Relaxed structures from a DFT study of gaseous RuCpCl; name: chloro(cyclopentadienyl)ruthenium

They can include metastable forms and fragments. An ion may have rearranged or come apart. Learned potentials proposed many of the starting structures.

The neutral form of RuCpCl (5 C, 1 Cl, 5 H and 1 Ru atoms, singlet), relaxed in ωB97X-D3(BJ):
12
pbc="F F F"
Ru -0.963 0.78 -0.11
C -0.079 -0.997 -0.72
C -0.288 -1.023 0.697
C 0.469 0.043 1.275
C 1.141 0.728 0.227
C 0.801 0.096 -1.007
H -0.53 -1.658 -1.443
H -0.928 -1.709 1.231
H 0.49 0.309 2.321
H 1.76 1.606 0.338
H 1.128 0.405 -1.989
Cl -3.003 1.421 -0.82

The cation of RuCpCl (5 C, 1 Cl, 5 H and 1 Ru atoms, charge +1, doublet), relaxed in ωB97X-D3(BJ):
12
pbc="F F F"
Ru -1.032 0.669 -0.234
C 0.002 -1.144 -0.64
C -0.246 -1.037 0.763
C 0.409 0.14 1.239
C 1.063 0.76 0.13
C 0.812 -0.033 -1.031
H -0.406 -1.895 -1.302
H -0.874 -1.694 1.348
H 0.363 0.528 2.247
H 1.597 1.699 0.153
H 1.127 0.199 -2.038
Cl -2.814 1.809 -0.636

The anion of RuCpCl (5 C, 1 Cl, 5 H and 1 Ru atoms, charge -1, doublet), relaxed in ωB97X-D3(BJ):
12
pbc="F F F"
Ru -0.859 0.982 0.038
C -0.347 -0.903 -0.765
C -0.377 -1.096 0.651
C 0.546 -0.159 1.2
C 1.26 0.489 0.129
C 0.712 0.025 -1.094
H -0.958 -1.43 -1.485
H -1.026 -1.762 1.2
H 0.734 -0.004 2.254
H 2.062 1.204 0.244
H 1.021 0.31 -2.089
Cl -2.766 2.345 -0.284
